Relaxed surfaces of SrCO3 (Pmmn)

Miller indices refer to the conventional cell with roughly a = 4.8 Å, b = 5.2 Å, c = 4.4 Å. A slab's termination, or an adsorbate's site, needn't be the most stable one. Unless it was free, the lattice is the bulk crystal's, which may come from another functional.

A (101) slab (8 C, 24 O and 8 Sr atoms), relaxed in r2SCAN+rVV10 with the first 16 atoms held:
40
Lattice="5.1996 0 0 0 6.6417 0 0 0 27.8534" pbc="T T F"
C 1.3 1.694 11.472
Sr 1.3 5.348 11.844
O 3.9 5.593 12.117
O 1.3 2.558 12.436
Sr 3.9 2.802 12.708
C 3.9 6.456 13.08
O 2.782 0.237 13.551
O 5.017 0.237 13.551
O 0.183 4.23 14.302
O 2.417 4.23 14.302
C 1.3 4.653 14.773
Sr 1.3 1.665 15.145
O 3.9 1.909 15.418
O 1.3 5.516 15.737
Sr 3.9 5.76 16.009
C 3.9 2.773 16.381
O 0.191 5.711 7.697
O 2.409 5.711 7.697
C 1.3 6.351 7.783
O 1.3 0.982 8.037
Sr 1.3 3.445 8.197
O 3.9 2.948 8.598
Sr 3.9 0.463 9.134
C 3.9 3.721 9.641
O 2.777 4.087 10.146
O 5.023 4.087 10.146
O 0.187 1.253 11.012
O 2.413 1.253 11.012
O 2.787 3.214 16.842
O 5.012 3.214 16.842
O 0.177 0.38 17.708
O 2.423 0.38 17.708
C 1.3 0.746 18.212
Sr 1.3 4.004 18.72
O 1.3 1.52 19.256
Sr 3.9 1.023 19.657
O 3.9 3.485 19.816
C 3.9 4.758 20.07
O 2.791 5.398 20.157
O 5.009 5.398 20.157

A (101) slab (12 C, 36 O and 12 Sr atoms), relaxed in r2SCAN+rVV10 with the first 20 atoms held:
60
Lattice="5.1996 0 0 0 6.6417 0 0 0 34.4555" pbc="T T F"
O 0.183 4.23 14.302
O 2.417 4.23 14.302
C 1.3 4.653 14.773
Sr 1.3 1.665 15.145
O 3.9 1.909 15.418
O 1.3 5.516 15.737
Sr 3.9 5.76 16.009
C 3.9 2.773 16.381
O 2.782 3.195 16.852
O 5.017 3.195 16.852
O 0.183 0.547 17.603
O 2.417 0.547 17.603
C 1.3 0.97 18.074
Sr 1.3 4.624 18.446
O 3.9 4.868 18.719
O 1.3 1.833 19.038
Sr 3.9 2.077 19.31
C 3.9 5.731 19.682
O 2.782 6.154 20.153
O 5.017 6.154 20.153
O 0.192 0.352 6.937
O 2.408 0.352 6.937
C 1.3 0.974 7.105
O 1.3 2.21 7.529
Sr 1.3 4.725 7.552
O 3.9 4.099 8.173
Sr 3.9 1.55 8.551
C 3.9 5.081 9.022
O 2.783 5.583 9.405
O 5.016 5.583 9.405
O 0.181 1.96 10.621
O 2.418 1.96 10.621
C 1.3 2.53 10.913
Sr 1.3 6.168 11.372
O 1.3 3.629 11.585
O 3.9 5.732 12.143
Sr 3.9 3.194 12.51
C 3.9 0.128 12.893
O 2.775 0.663 13.251
O 5.024 0.663 13.251
O 0.176 3.079 21.204
O 2.424 3.079 21.204
C 1.3 3.614 21.562
Sr 1.3 0.548 21.945
O 1.3 4.652 22.312
O 3.9 0.114 22.87
Sr 3.9 4.216 23.083
C 3.9 1.212 23.543
O 2.781 1.783 23.834
O 5.018 1.783 23.834
O 0.183 4.801 25.05
O 2.417 4.801 25.05
C 1.3 5.303 25.434
Sr 1.3 2.192 25.905
O 1.3 6.285 26.283
O 3.9 1.532 26.926
Sr 3.9 5.659 26.904
C 3.9 2.768 27.35
O 2.792 3.391 27.518
O 5.008 3.391 27.518

A (201) slab (10 C, 30 O and 10 Sr atoms), relaxed in r2SCAN+rVV10 with the first 20 atoms held:
50
Lattice="5.1996 0 0 0 10.1518 0 0 0 26.787" pbc="T T F"
Sr 1.3 1.32 11.491
O 3.9 1.64 11.669
O 0.183 7.343 12.019
O 2.417 7.343 12.019
C 3.9 2.769 12.3
C 1.3 7.896 12.328
O 2.782 3.322 12.608
O 5.017 3.322 12.608
O 1.3 9.025 12.958
Sr 3.9 9.345 13.136
Sr 1.3 5.191 13.651
O 3.9 5.511 13.829
O 0.183 1.062 14.179
O 2.417 1.062 14.179
C 1.3 1.615 14.487
C 3.9 6.64 14.459
O 2.782 7.193 14.768
O 5.017 7.193 14.768
O 1.3 2.744 15.118
Sr 3.9 3.064 15.296
O 0.183 10.041 7.716
O 2.417 10.041 7.716
C 1.3 0.415 8.046
O 1.3 1.455 8.842
Sr 3.9 1.625 8.933
Sr 1.3 8.043 9.026
O 3.9 7.853 9.515
C 1.3 4.349 9.746
O 1.3 5.661 9.707
O 0.17 3.749 9.806
O 2.43 3.749 9.806
C 3.9 8.987 10.14
O 2.79 9.555 10.454
O 5.009 9.555 10.454
Sr 3.9 5.619 10.821
Sr 1.3 8.916 15.966
O 0.191 4.98 16.333
O 2.409 4.98 16.333
C 1.3 5.549 16.647
C 3.9 0.035 17.041
O 2.77 0.635 16.981
O 5.03 0.635 16.981
O 3.9 8.874 17.08
O 1.3 6.683 17.272
Sr 3.9 6.492 17.761
Sr 1.3 2.759 17.854
O 3.9 2.929 17.945
C 3.9 3.968 18.741
O 2.783 4.495 19.071
O 5.017 4.495 19.071

A (111) slab (8 C, 24 O and 8 Sr atoms), relaxed in r2SCAN+rVV10 with the first 18 atoms held:
40
Lattice="6.6417 0 0 2.9584 6.1589 0 0 0 25.7178" pbc="T T F"
O 4.007 0.724 10.634
Sr 6.798 0.407 11.134
O 5.68 5.171 11.247
C 3.144 0.208 11.447
C 7.906 3.264 11.484
O 8.328 4.46 11.684
Sr 4.252 3.065 11.797
O 7.042 2.748 12.297
O 2.722 0.898 12.444
O 5.37 0.804 13.274
O 4.007 5.113 13.421
Sr 6.798 4.796 13.92
O 2.722 3.401 14.033
C 3.144 4.597 14.234
C 4.947 1.495 14.27
O 5.37 2.691 14.471
Sr 1.293 1.295 14.584
O 4.084 0.978 15.084
O 4.302 4.448 7.52
O 5.064 1.328 7.94
O 6.921 2.624 7.893
Sr 2.804 2.378 8.329
C 5.825 2.225 8.44
C 3.886 5.221 8.424
O 1.623 0.087 8.825
Sr 6.834 4.953 8.926
O 2.781 4.94 9.077
O 5.467 2.817 9.565
O 1.718 2.558 10.518
O 2.69 5.303 15.2
O 5.583 5.045 16.153
O 1.627 2.921 16.641
Sr 4.216 2.908 16.792
O 6.469 1.615 16.892
C 7.164 2.64 17.294
C 5.225 5.636 17.278
Sr 8.246 5.483 17.389
O 3.027 0.374 17.778
O 4.129 5.237 17.825
O 6.748 3.413 18.198

A (100) slab (6 C, 18 O and 6 Sr atoms), relaxed in r2SCAN+rVV10 with the first 10 atoms held:
30
Lattice="4.4327 0 0 0 5.1996 0 0 0 27.7651" pbc="T T F"
Sr 3.905 1.3 12.646
O 1.612 2.782 12.646
C 2.245 3.9 12.646
O 3.539 3.9 12.646
O 1.612 5.017 12.646
O 2.821 0.183 15.119
O 0.894 1.3 15.119
C 2.187 1.3 15.119
O 2.821 2.417 15.119
Sr 0.528 3.9 15.119
C 2.19 3.9 7.645
O 1.576 2.767 7.664
O 3.482 3.9 7.672
O 1.576 5.032 7.664
Sr 3.88 1.3 7.838
Sr 0.524 3.9 10.134
O 2.799 0.185 10.17
O 0.87 1.3 10.2
C 2.164 1.3 10.185
O 2.799 2.415 10.17
Sr 3.909 1.3 17.631
O 1.634 2.785 17.595
C 2.269 3.9 17.58
O 3.562 3.9 17.565
O 1.634 5.015 17.595
Sr 0.553 3.9 19.927
O 2.857 0.168 20.101
O 0.951 1.3 20.094
C 2.243 1.3 20.12
O 2.857 2.432 20.101

A (121) slab (12 C, 36 O and 12 Sr atoms), relaxed in r2SCAN+rVV10 with the first 20 atoms held:
60
Lattice="6.6417 0 0 -0.7248 8.4037 0 0 0 26.6067" pbc="T T F"
C 1.264 0.763 11.785
O 1.997 6.616 11.906
Sr 4.252 0.471 12.015
O 5.68 2.64 12.193
O 0.324 4.459 12.183
O 0.401 0.006 12.381
O 1.686 1.824 12.371
Sr 3.115 3.994 12.549
O 4.645 6.252 12.658
C 6.103 3.702 12.779
C 4.222 6.573 13.827
O 5.68 4.023 13.949
Sr 0.568 6.281 14.057
O 2.722 0.047 14.236
O 4.007 1.865 14.226
O 3.359 5.816 14.423
O 4.645 7.635 14.413
Sr 0.156 1.4 14.592
O 1.686 3.659 14.7
C 3.144 1.108 14.822
O 1.556 4.617 7.529
O 1.571 6.832 7.763
O 4.608 8.225 7.838
C 0.962 5.695 7.855
Sr 3.854 5.702 7.985
O 0.489 1.164 8.144
O 4.178 3.157 8.361
O -0.236 5.632 8.372
Sr 2.995 0.694 8.519
C 6.032 0.636 8.55
C 4.017 3.367 9.613
O 5.585 0.975 9.735
Sr 0.419 3.212 9.69
O 4.67 4.323 10.203
O 2.047 5.255 10.157
O 3.405 7.02 10.213
O 3.19 2.648 10.291
O 1.716 0.383 10.643
Sr -0.522 6.569 10.662
C 2.481 6.291 10.761
C 1.202 3.984 15.846
Sr 4.205 3.706 15.945
O 2.693 1.488 15.964
O 0.494 7.627 16.316
O 0.278 3.255 16.393
O 1.636 5.02 16.449
O 5.655 5.952 16.403
O 5.464 0.896 16.872
Sr 3.265 7.063 16.917
C -0.334 6.908 16.994
Sr 1.414 1.178 18.088
C 5.018 1.235 18.056
O 3.919 4.643 18.235
O -0.495 7.118 18.245
O 3.919 0.707 18.463
Sr -0.17 4.573 18.622
O 5.717 2.05 18.769
O 2.112 3.443 18.844
C 2.721 4.58 18.752
O 2.128 5.658 19.077

A (100) slab (10 C, 30 O and 10 Sr atoms), relaxed in r2SCAN+rVV10 with the first 20 atoms held:
50
Lattice="4.4327 0 0 0 5.1996 0 0 0 37.6572" pbc="T T F"
O 2.821 0.183 15.119
O 0.894 1.3 15.119
C 2.187 1.3 15.119
O 2.821 2.417 15.119
Sr 0.528 3.9 15.119
Sr 3.905 1.3 17.592
O 1.612 2.782 17.592
C 2.245 3.9 17.592
O 3.539 3.9 17.592
O 1.612 5.017 17.592
O 2.821 0.183 20.065
O 0.894 1.3 20.065
C 2.187 1.3 20.065
O 2.821 2.417 20.065
Sr 0.528 3.9 20.065
Sr 3.905 1.3 22.538
O 1.612 2.782 22.538
C 2.245 3.9 22.538
O 3.539 3.9 22.538
O 1.612 5.017 22.538
O 1.03 3.9 6.065
C 4.339 3.9 6.661
Sr 1.645 1.3 6.838
O 3.787 2.776 7.019
O 3.787 5.024 7.019
O 1.32 0.182 9.212
O 1.32 2.418 9.212
Sr 3.473 3.9 9.42
C 0.787 1.3 9.57
O 4.087 1.3 10.186
O 2.928 3.9 11.867
C 1.745 3.9 12.394
Sr 3.541 1.3 12.589
O 1.19 2.783 12.699
O 1.19 5.017 12.699
O 3.242 0.183 24.958
O 3.242 2.417 24.958
Sr 0.891 3.9 25.068
C 2.688 1.3 25.263
O 1.505 1.3 25.791
O 0.345 3.9 27.471
C 3.646 3.9 28.087
Sr 0.96 1.3 28.238
O 3.112 2.782 28.445
O 3.112 5.017 28.445
O 0.646 0.176 30.638
O 0.646 2.424 30.638
Sr 2.788 3.9 30.819
C 0.093 1.3 30.997
O 3.402 1.3 31.592

A (121) slab (18 C, 54 O and 18 Sr atoms), relaxed in r2SCAN+rVV10 with the first 30 atoms held:
90
Lattice="6.6417 0 0 -0.7248 8.4037 0 0 0 32.7339" pbc="T T F"
C 4.222 6.573 13.827
O 5.68 4.023 13.949
Sr 0.568 6.281 14.057
O 2.722 0.047 14.236
O 4.007 1.865 14.226
O 3.359 5.816 14.423
O 4.645 7.635 14.413
Sr 0.156 1.4 14.592
O 1.686 3.659 14.7
C 3.144 1.108 14.822
C 1.264 3.98 15.87
O 2.722 1.429 15.991
Sr 4.252 3.688 16.1
O 5.68 5.857 16.278
O 0.324 7.676 16.268
O 0.401 3.223 16.466
O 1.686 5.041 16.456
Sr 3.115 7.211 16.634
O 5.37 1.066 16.743
C -0.539 6.919 16.864
C 4.947 1.387 17.912
O 5.68 7.24 18.034
Sr 1.293 1.095 18.142
O 2.722 3.264 18.321
O 4.007 5.082 18.311
O 4.084 0.63 18.508
O 5.37 2.448 18.498
Sr 0.156 4.618 18.677
O 1.686 6.876 18.785
C 3.144 4.326 18.907
O 1.274 4.861 7.462
O 1.294 7.082 7.612
O 5.011 0.078 7.745
C 0.685 5.954 7.751
Sr 3.584 5.986 7.907
O 0.194 1.37 8.091
O 3.883 3.388 8.205
O 6.128 5.903 8.276
Sr 2.681 0.946 8.406
C 5.707 0.88 8.47
C 3.637 3.612 9.44
Sr 0.077 3.48 9.504
O 5.235 1.261 9.628
O 2.702 2.966 10.053
O 4.319 4.511 10.083
O 1.703 5.661 10.058
O 3.335 7.166 10.214
O 1.589 0.44 10.596
Sr 5.965 6.69 10.638
C 2.349 6.512 10.749
C 1.138 0.864 11.72
Sr 4.167 0.624 11.976
O 5.382 2.882 12.043
O 2.018 6.745 11.973
O 0.234 4.524 12.121
O 0.133 0.24 12.26
O 1.686 1.821 12.362
Sr 2.944 4.058 12.442
C 5.973 3.796 12.718
O 4.668 6.233 12.674
C 1.394 7.103 20.016
O 2.699 4.666 20.06
Sr 4.422 6.84 20.292
O 6.405 0.674 20.372
O 1.317 2.256 20.474
O 0.491 6.375 20.613
O 1.985 8.017 20.691
Sr 3.925 1.871 20.758
O 5.349 4.153 20.761
C 0.312 1.631 21.014
C 5.018 4.387 21.985
O -0.14 2.055 22.138
Sr 1.401 4.209 22.096
O 4.032 3.732 22.52
O 5.664 5.238 22.676
O 3.047 6.387 22.651
O 4.665 7.933 22.681
O 2.856 1.234 23.106
Sr 0.648 7.418 23.23
C 3.729 7.287 23.294
Sr 5.411 1.549 24.328
C 2.385 1.615 24.264
O 1.239 4.996 24.458
O 3.483 7.511 24.529
O 1.256 1.125 24.643
Sr 3.782 4.913 24.827
O 3.081 2.417 24.989
C 0.04 4.945 24.983
O 6.073 3.816 25.122
O 6.092 6.037 25.272

A (111) slab (12 C, 36 O and 12 Sr atoms), relaxed in r2SCAN+rVV10 with the first 20 atoms held:
60
Lattice="6.6417 0 0 2.9584 6.1589 0 0 0 31.2914" pbc="T T F"
O 5.37 0.804 13.274
O 4.007 5.113 13.421
Sr 6.798 4.796 13.92
O 2.722 3.401 14.033
C 3.144 4.597 14.234
C 4.947 1.495 14.27
O 5.37 2.691 14.471
Sr 1.293 1.295 14.584
O 4.084 0.978 15.084
O 2.722 5.288 15.231
O 5.37 5.194 16.06
O 7.691 3.344 16.208
Sr 3.84 3.027 16.707
O 6.405 1.632 16.82
C 6.827 2.828 17.021
C 4.947 5.884 17.057
O 2.411 0.921 17.258
Sr 7.935 5.685 17.371
O 4.084 5.368 17.871
O 6.405 3.518 18.018
O 3.404 4.919 7.048
O 4.301 1.78 7.705
O 6.16 3.084 7.745
Sr 2.047 2.891 7.985
C 3.092 5.651 8.021
C 5.011 2.72 8.212
O 0.893 0.47 8.435
Sr 6.109 5.499 8.596
O 8.658 5.379 8.731
O 4.541 3.392 9.23
O 1.426 2.684 10.34
O 3.866 0.823 10.625
Sr 6.401 0.563 10.865
O 5.078 5.64 10.909
C 2.856 0.449 11.341
C 7.614 3.441 11.27
O 8.251 4.493 11.642
Sr 3.977 3.224 11.687
O 6.537 3.093 11.895
O 2.586 1.066 12.428
O 2.547 3.257 18.863
O 5.237 1.23 19.396
Sr 1.156 1.098 19.605
O 6.482 5.989 19.649
C 4.161 0.882 20.022
C 2.277 3.873 19.95
Sr 5.373 3.76 20.426
O 3.013 4.841 20.383
O 7.909 3.5 20.666
O 3.707 1.638 20.951
O 0.592 0.93 22.061
O 6.075 5.102 22.56
Sr 8.624 4.982 22.695
O 4.24 3.853 22.856
C 6.763 1.603 23.079
Sr 3.086 1.432 23.306
C 5 4.83 23.27
O 5.614 1.238 23.547
O 7.474 2.543 23.586
O 4.687 5.562 24.243

A (201) slab (16 C, 48 O and 16 Sr atoms), relaxed in r2SCAN+rVV10 with the first 30 atoms held:
80
Lattice="5.1996 0 0 0 10.1518 0 0 0 33.2659" pbc="T T F"
Sr 1.3 5.191 13.651
O 3.9 5.511 13.829
O 0.183 1.062 14.179
O 2.417 1.062 14.179
C 1.3 1.615 14.487
C 3.9 6.64 14.459
O 2.782 7.193 14.768
O 5.017 7.193 14.768
O 1.3 2.744 15.118
Sr 3.9 3.064 15.296
Sr 1.3 9.062 15.81
O 3.9 9.382 15.989
O 0.183 4.933 16.339
O 2.417 4.933 16.339
C 3.9 0.359 16.619
C 1.3 5.486 16.647
O 2.782 0.912 16.927
O 5.017 0.912 16.927
O 1.3 6.615 17.277
Sr 3.9 6.935 17.456
Sr 1.3 2.781 17.97
O 3.9 3.101 18.148
O 0.183 8.804 18.498
O 2.417 8.804 18.498
C 3.9 4.23 18.779
C 1.3 9.357 18.807
O 2.782 4.783 19.087
O 5.017 4.783 19.087
O 1.3 0.335 19.437
Sr 3.9 0.654 19.615
O 0.183 9.989 7.667
O 2.417 9.989 7.667
C 1.3 0.38 7.964
O 1.3 1.464 8.701
Sr 3.9 1.6 8.827
Sr 1.3 8.039 9.024
O 3.9 7.854 9.517
O 1.3 5.64 9.593
O 0.174 3.724 9.732
O 2.425 3.724 9.732
C 1.3 4.336 9.657
C 3.9 8.994 10.133
O 2.788 9.563 10.443
O 5.011 9.563 10.443
Sr 3.9 5.596 10.782
Sr 1.3 1.531 11.319
O 3.9 1.758 11.516
O 0.19 7.207 12.033
O 2.41 7.207 12.033
C 3.9 2.868 12.186
C 1.3 7.795 12.305
O 2.778 3.402 12.509
O 5.021 3.402 12.509
O 1.3 8.942 12.895
Sr 3.9 9.32 13.11
Sr 1.3 6.677 20.156
O 3.9 7.055 20.371
O 0.178 2.443 20.757
O 2.422 2.443 20.757
C 3.9 8.202 20.961
C 1.3 2.977 21.08
O 2.789 8.79 21.232
O 5.01 8.79 21.232
O 1.3 4.088 21.75
Sr 3.9 4.314 21.947
Sr 1.3 0.249 22.484
O 0.188 6.434 22.822
O 2.412 6.434 22.822
C 1.3 7.003 23.133
O 2.774 2.121 23.533
O 5.025 2.121 23.533
C 3.9 1.509 23.609
O 3.9 0.205 23.673
O 1.3 8.143 23.748
Sr 3.9 7.958 24.242
Sr 1.3 4.245 24.439
O 3.9 4.382 24.565
C 3.9 5.465 25.302
O 2.783 6.008 25.599
O 5.017 6.008 25.599
